Relaxed structures from a DFT study of a free-standing 0.44 nm diameter [111] nanowire of ZrN (Fm-3m); 10 atoms per repeat

They can include metastable forms, forms that only their symmetry keeps from distorting, and reference structures, such as a clean host or a free molecule. Many lattices were held, and may come from another functional.

A wire (5 N and 5 Zr atoms), relaxed in PBEsol:
10
Lattice="7.9368 0 0 0 15 0 0 -7.5 12.9904" pbc="T F F"
N 1.229 4.024 4.704
Zr 5.223 4.226 4.932
Zr 2.452 4.945 5.776
Zr 0 3.297 6.233
N 3.968 3.434 6.313
N 6.436 4.766 6.329
N 1.501 4.114 7.458
N 6.708 2.336 7.628
Zr 2.714 2.634 7.689
Zr 5.484 3.725 7.889

A wire (5 N and 5 Zr atoms), relaxed in r2SCAN:
10
Lattice="7.9368 0 0 0 15 0 0 -7.5 12.9904" pbc="T F F"
N 1.215 4.048 4.687
Zr 5.207 4.236 4.916
Zr 2.427 4.964 5.771
Zr 0 3.276 6.221
N 3.968 3.438 6.316
N 6.441 4.752 6.313
N 1.495 4.095 7.453
N 6.723 2.334 7.658
Zr 2.729 2.627 7.707
Zr 5.51 3.731 7.909

A wire (5 N and 5 Zr atoms, net moment 1 μB), relaxed in r2SCAN:
10
Lattice="7.9368 0 0 0 15 0 0 -7.5 12.9904" pbc="T F F"
N 1.22 4.014 4.677
Zr 5.218 4.259 4.931
Zr 2.42 4.956 5.75
Zr 0 3.265 6.215
N 3.968 3.458 6.329
N 6.453 4.755 6.336
N 1.483 4.121 7.445
N 6.718 2.308 7.634
Zr 2.717 2.655 7.724
Zr 5.518 3.708 7.911
